Relaxed structures: amorphous W76B24

A learned potential made each cell by melting and quenching, and DFT then relaxed it at 0 K.

A cell of the glass, with its volume free (24 B and 76 W atoms), relaxed in r2SCAN:
100
Lattice="11.1465 0 0 0 11.1465 0 0 0 11.1465" pbc="T T T"
B 7.074 6.889 0.061
W 8.284 2.292 0.201
W 5.08 10.334 0.331
W 5.383 1.997 0.464
W 10.76 4.054 0.701
B 6.684 3.852 0.95
W 0.478 10.905 1.249
W 3.227 6.461 1.287
W 7.53 8.674 1.324
W 10.547 8.582 1.444
B 1.613 7.988 1.589
W 1.522 2.322 1.741
W 7.242 0.082 1.799
W 9.388 6.389 1.752
W 3.044 9.638 1.867
W 4.247 3.777 2.041
W 6.382 5.907 2.038
W 9.777 1.602 2.094
W 8.561 4.167 2.352
W 4.397 0.831 2.635
W 0.845 6.255 2.648
B 2.054 0.316 2.728
W 6.813 2.426 2.864
B 4.451 6.049 3.029
W 5.419 9.032 2.986
W 0.234 3.896 3.453
B 10.365 7.625 3.588
W 9.412 10.041 3.563
B 5.324 4.676 3.748
W 7.971 7.722 3.706
W 0.889 9.13 3.688
B 8.291 0.925 3.805
W 0.153 0.848 4.021
W 3.065 7.727 3.976
W 2.576 2.201 4.097
W 3.107 4.89 4.294
W 9.651 5.683 4.51
W 6.294 11.053 4.512
W 2.987 10.582 4.563
W 9.382 2.769 4.736
W 7.24 4.598 4.768
W 5.074 2.581 4.919
W 5.506 6.722 4.875
B 7.352 1.906 5.086
B 6.536 8.804 5.08
B 0.469 2.702 5.37
W 1.094 6.453 5.377
B 8.211 9.287 5.525
B 1.395 1.278 5.789
W 10.266 8.152 5.806
W 4.518 9.136 5.946
W 8.878 0.268 6.046
B 4.454 4.534 6.161
W 7.741 7.207 6.344
W 0.238 10.431 6.263
B 5.082 0.347 6.457
W 2.255 3.565 6.483
B 8.521 5.094 6.462
B 6.698 1.055 6.666
W 10.807 4.5 6.667
W 3.529 6.579 6.711
W 2.891 0.428 7.035
W 7.972 2.945 7.048
B 5.586 7.5 7.188
W 6.765 9.909 7.256
W 10.954 1.784 7.356
W 2.162 9.057 7.402
W 4.791 2.489 7.457
W 6.245 5.153 7.454
B 1.646 5.597 7.497
W 9.265 9.168 8.118
W 9.271 6.009 8.29
W 0.365 7.37 8.306
W 3.701 4.543 8.511
B 4.852 6.57 8.736
W 4.481 8.89 8.729
W 8.491 0.801 8.817
W 2.333 2.038 8.956
W 6.948 7.311 8.953
W 5.115 0.516 9.092
W 0.602 10.775 9.087
W 9.547 3.412 9.174
W 0.863 4.382 9.154
B 2.953 10.619 9.151
W 6.619 2.955 9.336
W 2.778 6.667 9.59
B 4.299 2.766 9.818
W 7.085 9.665 9.98
B 10.948 8.97 10.215
W 9.141 7.685 10.419
W 11.137 1.808 10.47
B 6.902 0.696 10.567
W 5.395 5.138 10.581
W 2.114 8.973 10.568
W 8.18 5.051 10.737
W 9.331 10.635 11.018
W 2.772 0.737 11.133
W 2.592 3.994 11.116
W 0.521 6.557 11.054
W 5.011 7.769 11.127

A cell of the glass, with its volume free (24 B and 76 W atoms), relaxed in r2SCAN:
100
Lattice="11.1447 0 0 0 11.1447 0 0 0 11.1447" pbc="T T T"
W 3.624 0.599 0.015
W 5.976 4.936 0.107
W 1.666 2.407 0.152
B 8.397 6.211 0.245
W 10.57 5.802 0.288
W 2.311 9.251 0.432
B 10.899 1.04 0.526
W 10.648 9.673 0.609
W 10.256 3.243 0.704
W 6.793 7.477 0.833
W 4.229 7.027 1.098
W 7.931 9.851 1.145
W 7.631 2.849 1.179
B 1 4.451 1.335
W 3.282 4.23 1.357
W 1.472 6.886 1.614
W 1.378 0.22 1.775
B 7.564 0.789 1.855
B 3.066 1.747 1.899
W 9.569 7.549 1.965
W 5.175 9.865 2.062
W 5.315 1.39 2.282
W 8.087 5.196 2.33
W 9.752 0.895 2.485
W 5.582 3.923 2.6
B 3.219 6.058 2.844
B 9.487 3.231 2.853
W 1.319 2.749 2.994
B 1.806 4.988 2.951
W 10.722 5.144 3.102
W 0.922 9.034 3.161
B 3.596 2.483 3.384
W 3.422 8.335 3.354
W 7.029 8.273 3.419
W 3.227 0.146 3.739
W 9.489 9.473 3.687
W 7.105 10.891 3.823
W 7.73 2.293 3.863
W 5.284 6.477 3.892
B 10.681 7.351 3.992
B 8.992 4.394 4.382
W 3.527 4.495 4.39
W 0.674 0.171 4.513
W 1.649 6.672 4.558
W 8.643 6.77 4.725
B 1.189 4.27 4.812
W 6.747 4.56 4.88
W 10.462 2.712 4.957
W 5.141 2.301 5.099
W 5.214 9.244 5.222
W 9.349 0.218 5.505
W 2.239 2.222 5.547
W 10.724 5.62 5.8
W 10.817 8.724 5.927
W 2.241 9.227 5.948
B 7.283 2.744 6.052
B 4.967 5.163 6.112
W 3.775 7.01 6.109
W 6.775 0.652 6.322
W 7.808 9.135 6.288
W 3.819 0.165 6.457
W 6.606 6.659 6.62
W 8.547 4.501 6.827
W 0.66 0.416 7.13
W 3.081 4.196 7.087
B 4.163 2.284 7.171
W 0.441 3.495 7.268
B 5.686 10.234 7.266
W 8.932 1.91 7.544
W 6.012 3.622 7.618
W 1.398 6.37 7.566
W 9.505 7.191 7.657
B 2.849 8.123 7.812
W 5.186 8.347 8.116
B 7.625 8.142 8.308
W 9.783 10.439 8.283
W 2.443 1.879 8.605
W 4.535 5.669 8.604
W 5.139 0.843 8.748
W 0.694 8.766 8.683
W 3.026 10.127 8.805
W 9.983 4.776 8.978
W 7.246 10.322 8.978
W 7.281 6.039 9.209
W 10.787 2.182 9.446
B 0.06 6.7 9.448
W 7.61 2.994 9.633
W 1.684 4.653 9.726
W 4.282 3.256 9.904
W 2.946 7.386 9.92
B 6.873 8.298 9.873
W 0.944 0.029 10.037
B 5.39 7.142 10.169
W 9.204 7.972 10.195
W 5.058 9.397 10.639
W 8.976 0.651 10.697
B 3.693 5.352 10.674
B 0.51 7.763 10.815
B 8.521 4.579 10.949
W 6.297 0.737 11.069

A cell of the glass, with its volume free (24 B and 76 W atoms), relaxed in r2SCAN:
100
Lattice="11.1505 0 0 0 11.1505 0 0 0 11.1505" pbc="T T T"
W 9.056 3.959 0.042
W 2.142 0.845 0.057
W 3.836 5.877 0.131
B 2.049 7.17 0.381
W 9.893 9.299 0.5
W 8.332 0.269 0.805
W 4.215 8.511 0.797
W 1.471 9.41 0.838
B 9.762 2.126 0.883
W 10.923 6.872 0.936
W 6.479 2.199 0.989
W 3.719 2.916 1.007
B 7.268 4.536 1.235
W 7.145 8.987 1.236
W 1.782 4.761 1.372
W 4.642 11.123 1.466
B 5.545 4.244 1.61
W 6.074 6.482 1.627
W 10.946 0.537 1.726
B 1.597 2.392 1.781
B 9.045 7.809 1.907
W 10.864 3.524 2.376
W 8.953 5.575 2.37
W 2.079 7.056 2.579
B 0.114 5.668 2.846
W 2.109 0.513 2.881
W 8.566 2.376 2.923
B 4.358 7.396 2.853
W 4.041 5.143 2.979
W 6.93 0.36 3.182
W 3.063 9.251 3.243
W 5.077 2.571 3.257
B 9.363 0.304 3.447
W 5.693 9.176 3.483
W 6.926 4.447 3.619
W 8.634 9.342 3.623
W 10.575 7.604 3.702
W 2.492 3.051 3.837
W 4.26 0.418 4.398
W 6.159 6.789 4.357
W 0.043 10.361 4.438
W 10.76 1.888 4.512
W 1.415 5.288 4.631
W 9.861 4.761 4.667
W 3.676 7.052 5.044
B 2.297 10.274 4.981
B 6.212 10.875 5.294
W 8.522 6.922 5.372
W 6.355 2.142 5.487
B 3.992 2.371 5.53
W 4.598 4.557 5.526
W 1.389 8.101 5.517
W 8.492 0.327 5.569
W 1.86 1.169 5.689
W 4.431 9.492 5.954
W 7.291 9.106 6.235
B 0.326 4.265 6.333
W 7.315 4.739 6.363
W 9.376 2.946 6.606
W 10.097 9.033 6.656
B 0.469 2.516 6.77
W 2.491 3.529 6.848
W 5.679 7.169 7.03
W 10.685 0.476 7.143
W 10.399 6.188 7.113
W 3.959 0.877 7.274
W 1.807 6 7.341
B 3.332 7.84 7.277
W 1.896 10.031 7.254
B 7.389 2.452 7.461
W 6.433 0.16 7.659
B 8.623 1.172 7.839
B 0.708 8.061 7.79
W 5.383 3.305 7.939
W 8.095 7.106 8.248
B 6.342 5.512 8.478
W 4.058 5.734 8.498
B 6.735 8.998 8.537
W 1.532 1.524 8.606
W 11.116 3.879 8.552
W 4.455 9.496 8.627
W 8.726 10.212 8.689
W 8.231 4.288 8.752
B 2.803 10.916 9.196
W 10.306 7.909 9.441
B 9.848 5.682 9.465
W 2.37 8.104 9.514
W 0.424 10.195 9.503
W 7.338 1.782 9.669
W 2.958 3.597 9.691
W 9.956 1.271 9.864
W 4.526 1.378 9.888
W 1.059 5.756 9.957
W 5.837 7.383 9.995
B 7.865 8.629 10.078
W 6.214 10.438 10.402
W 5.973 4.33 10.465
B 3.696 10.339 10.647
W 0.549 2.933 11.006
W 8.264 6.587 11.093

A cell of the glass, with its volume free (24 B and 76 W atoms), relaxed in r2SCAN:
100
Lattice="11.1517 0 0 0 11.1517 0 0 0 11.1517" pbc="T T T"
B 5.622 0.678 0.054
W 3.815 2.074 0.366
W 9.827 2.387 0.443
W 1.231 3.725 0.441
W 8.375 9.829 0.477
W 3.435 7.816 0.615
W 6.264 2.796 0.772
W 3.529 4.851 0.761
W 1.068 6.405 0.876
W 9.58 7.382 0.932
W 7.78 5.312 1.103
W 5.529 9.724 1.181
W 2.761 10.491 1.372
W 10.829 11.08 1.48
W 7.402 0.513 2.025
B 0.267 2.505 2.136
W 5.361 6.154 2.077
W 10.134 4.539 2.177
W 1.043 8.866 2.336
B 8.038 3.391 2.373
B 6.434 4.094 2.505
W 7.303 7.9 2.637
W 2.173 1.598 2.751
W 4.309 3.457 2.931
W 1.565 4.428 3.01
B 8.863 6.29 3.041
W 4.59 0.591 3.144
W 9.181 9.731 3.111
W 9.467 1.855 3.156
W 2.928 6.602 3.219
W 4.042 8.938 3.201
W 10.998 6.908 3.454
B 2.397 10.561 3.584
W 6.782 2.3 3.918
W 7.173 5.175 4.189
W 0.256 11.118 4.229
B 8.14 0.383 4.288
W 6.557 9.951 4.375
B 2.793 2.868 4.616
B 10.724 8.935 4.551
W 0.397 2.679 4.658
W 5.534 7.168 4.79
W 1.832 8.65 4.915
W 9.755 4.962 4.981
W 8.375 7.537 5.13
B 4.838 0.009 5.229
W 4.058 4.814 5.169
W 1.309 5.674 5.401
W 2.619 0.669 5.503
B 3.222 6.889 5.677
W 9.148 1.901 5.805
W 9.188 10.14 5.849
W 4.701 2.306 5.998
W 4.134 8.999 6.061
B 0.28 9.791 6.076
W 6.907 0.723 6.232
B 6.779 6.123 6.386
W 10.71 7.507 6.351
W 7.078 3.715 6.521
W 2.018 3.346 6.741
B 9.305 3.98 6.845
B 10.842 3.054 6.903
W 6.713 8.779 7.043
W 0.171 0.839 7.088
B 2.843 5.45 7.101
B 8.884 8.366 7.225
W 4.759 6.684 7.407
W 4.783 10.997 7.472
W 1.903 7.498 7.582
W 2.247 10.123 7.657
W 11.113 5.093 7.753
W 8.638 5.969 7.812
B 6.383 5.308 7.993
W 4.453 4.062 8.074
W 8.393 0.035 8.172
W 10.808 9.476 8.244
W 2.912 1.62 8.462
W 9.159 2.731 8.606
W 5.675 1.772 9.045
B 6.237 7.85 8.993
B 1.194 0.206 9.138
W 4.095 8.507 9.096
W 0.573 2.733 9.152
W 8.484 8.441 9.367
W 2.409 5.837 9.544
W 10.896 7.103 9.56
W 7.244 4.203 9.733
W 6.309 10.128 9.687
B 2.952 3.535 9.9
W 10.276 0.226 9.971
W 5.186 5.929 10.046
B 8.505 6.34 10.214
W 3.758 10.886 10.158
B 4.897 3.668 10.288
W 1.511 9.062 10.316
W 7.778 1.188 10.425
W 10.141 4.792 10.45
B 10.324 9.127 10.622
W 1.395 1.13 11.134
W 6.686 7.664 11.136

A cell of the glass, with its volume free (24 B and 76 W atoms), relaxed in r2SCAN:
100
Lattice="11.1562 0 0 0 11.1562 0 0 0 11.1562" pbc="T T T"
W 4.991 7.43 0.192
W 1.093 4.171 0.469
B 8.449 8.873 0.61
B 4.625 9.735 0.643
W 0.435 6.853 0.651
W 10.756 9.323 0.706
B 6.072 10.888 0.799
W 7.351 6.868 0.927
B 9.502 7.434 1.063
W 6.538 1.859 1.193
W 4.057 3.138 1.247
W 10.644 0.865 1.404
W 1.945 1.658 1.384
W 3.301 5.733 1.419
W 8.275 10.962 1.407
W 8.949 2.966 1.602
W 2.854 8.491 1.584
W 6.384 4.709 2.018
W 4.349 0.351 2.272
W 5.965 9.154 2.321
B 2.168 3.784 2.464
W 9.507 5.672 2.52
B 10.229 10.175 2.631
W 1.471 10.412 2.72
W 8.582 8.614 2.896
W 1.094 5.761 2.99
W 0.066 3.144 3.106
B 7.385 6.501 3.141
B 7.778 1.692 3.193
W 5.006 7.002 3.24
W 11.095 8.194 3.468
B 0.668 1.119 3.55
W 5.554 2.527 3.564
W 3.809 4.735 3.766
W 6.688 11.011 3.947
W 9.508 0.512 4.032
W 2.727 2.066 4.004
W 3.685 9.756 4.04
W 8.733 3.568 4.297
B 10.668 4.883 4.429
B 7.002 7.589 4.441
W 2.326 7.472 4.578
W 6.495 5.042 4.68
W 9.043 6.487 4.944
B 0.251 6.371 5.158
W 1.49 10.905 5.348
W 1.641 4.431 5.413
W 8.516 9.152 5.564
W 6.945 1.859 5.671
W 11.095 2.004 5.68
W 5.552 8.909 5.657
W 4.483 0.561 5.784
B 10.368 10.693 5.852
W 4.61 3.573 5.997
W 4.134 6.325 6.145
W 0.094 8.558 6.125
B 6.754 10.704 6.233
B 8.939 2.553 6.317
W 10.222 4.493 6.646
W 6.781 6.825 6.595
W 2.498 2.167 6.83
W 2.953 9.006 6.784
W 8.739 0.337 7.123
W 7.549 4.291 7.145
W 1.279 6.46 7.216
W 9.397 6.96 7.504
B 5.521 5.128 7.861
B 9.787 9.304 7.92
W 0.176 11.144 7.859
W 7.527 9.13 7.997
B 3.05 7.185 8.063
W 5.371 10.527 8.086
W 2.949 0.067 8.219
W 0.841 3.532 8.227
W 3.258 4.773 8.17
W 5.255 2.424 8.276
W 5.073 7.627 8.494
W 9.231 2.468 8.564
B 8.966 4.857 8.805
B 1.385 1.413 8.913
W 0.573 8.631 8.945
W 11.104 5.652 9.315
W 7.176 6.301 9.327
W 6.953 0.747 9.852
W 2.953 2.536 9.856
W 3.495 9.255 9.907
W 9.493 10.707 9.875
W 9.3 7.854 9.97
W 2.516 6.652 10.127
W 7.444 3.524 10.15
W 5.05 4.836 10.216
W 11.095 2.171 10.347
B 5.383 2.58 10.538
W 6.618 9.281 10.491
W 1.398 10.98 10.591
W 4.363 0.528 10.703
B 2.962 4.552 10.651
B 8.844 1.555 10.935
B 1.585 8.665 10.927
W 9.284 5.228 11.097

A cell of the glass, with its volume free (24 B and 76 W atoms), relaxed in r2SCAN:
100
Lattice="11.1657 0 0 0 11.1657 0 0 0 11.1657" pbc="T T T"
B 2.359 6.236 0.043
B 10.547 6.777 0.1
W 0.666 4.897 0.264
B 5.677 7.977 0.358
W 10.533 9.04 0.369
B 6.413 1.036 0.545
W 8.266 7.714 0.533
W 3.623 4.557 0.593
W 1.758 10.54 0.726
W 1.852 2.438 1.144
W 1.524 7.856 1.096
W 4.229 0.605 1.176
B 8.408 3.339 1.213
W 6.399 10.064 1.187
W 3.964 6.985 1.536
W 10.793 0.571 1.603
W 6.178 3.104 1.682
W 8.245 1.22 1.957
W 7.715 5.29 2.198
W 10.437 3.664 2.372
W 10.658 6.5 2.43
W 6.5 7.617 2.462
W 4.042 9.402 2.455
W 8.7 9.534 2.556
W 2.012 5.135 2.831
W 3.902 2.696 2.868
B 8.221 3.192 3.005
W 0.131 9.587 3.074
W 5.008 5.282 3.195
W 2.262 0.095 3.27
B 8.616 7.005 3.419
B 9.6 0.14 3.516
W 5.253 0.647 3.734
W 1.376 2.699 3.798
B 4.664 7.661 3.801
W 1.958 7.81 3.883
W 6.357 9.524 4.321
W 9.104 4.92 4.406
W 6.527 3.463 4.452
B 8.134 8.263 4.464
W 7.833 1.137 4.574
B 10.729 3.4 4.752
W 6.738 6.471 4.974
W 10.284 7.636 5.012
W 10.906 1.08 5.097
W 3.704 9.485 5.147
W 0.758 5.364 5.19
W 3.396 3.712 5.267
W 3.705 6.352 5.338
W 9.133 10.083 5.413
W 3.041 0.929 5.614
W 0.916 9.928 5.639
B 5.183 2.049 5.757
B 7.568 4.62 6.136
B 5.467 8.44 6.073
W 5.792 11.052 6.395
B 9.088 0.993 6.49
W 9.432 3.317 6.491
W 1.079 3.017 6.664
W 5.4 4.241 6.789
W 1.846 7.706 6.761
W 9.074 6.14 6.869
W 7.559 8.443 6.851
B 2.608 9.898 7.085
B 10.404 10.985 7.088
W 7.143 1.995 7.237
B 0.07 6.534 7.286
W 2.511 5.164 7.571
W 5.255 6.83 7.623
W 1.383 0.579 7.668
W 10.516 8.777 7.71
W 4.036 2.045 7.829
W 4.534 9.472 8.093
W 8.282 10.754 8.134
W 10.224 1.743 8.313
W 7.468 4.678 8.525
B 7.244 6.877 8.477
W 10.757 4.639 8.613
B 5.932 2.856 8.826
W 4.524 4.585 9.213
W 1.904 9.335 9.2
B 9.129 3.437 9.291
W 9.247 7.06 9.324
W 5.864 0.365 9.429
W 1.785 3.024 9.476
W 0.925 6.945 9.453
W 6.689 8.722 9.663
B 9.089 9.247 9.65
W 10.822 10.862 9.736
B 2.365 5.207 9.849
W 2.948 0.605 9.875
W 3.872 7.129 9.907
W 7.551 2.446 10.373
W 6.419 6.006 10.611
B 0.917 1.212 10.719
W 4.7 2.489 10.724
W 4.096 9.502 10.874
W 8.411 10.942 10.937
W 10.26 2.495 10.993
W 9.101 5.007 11.053
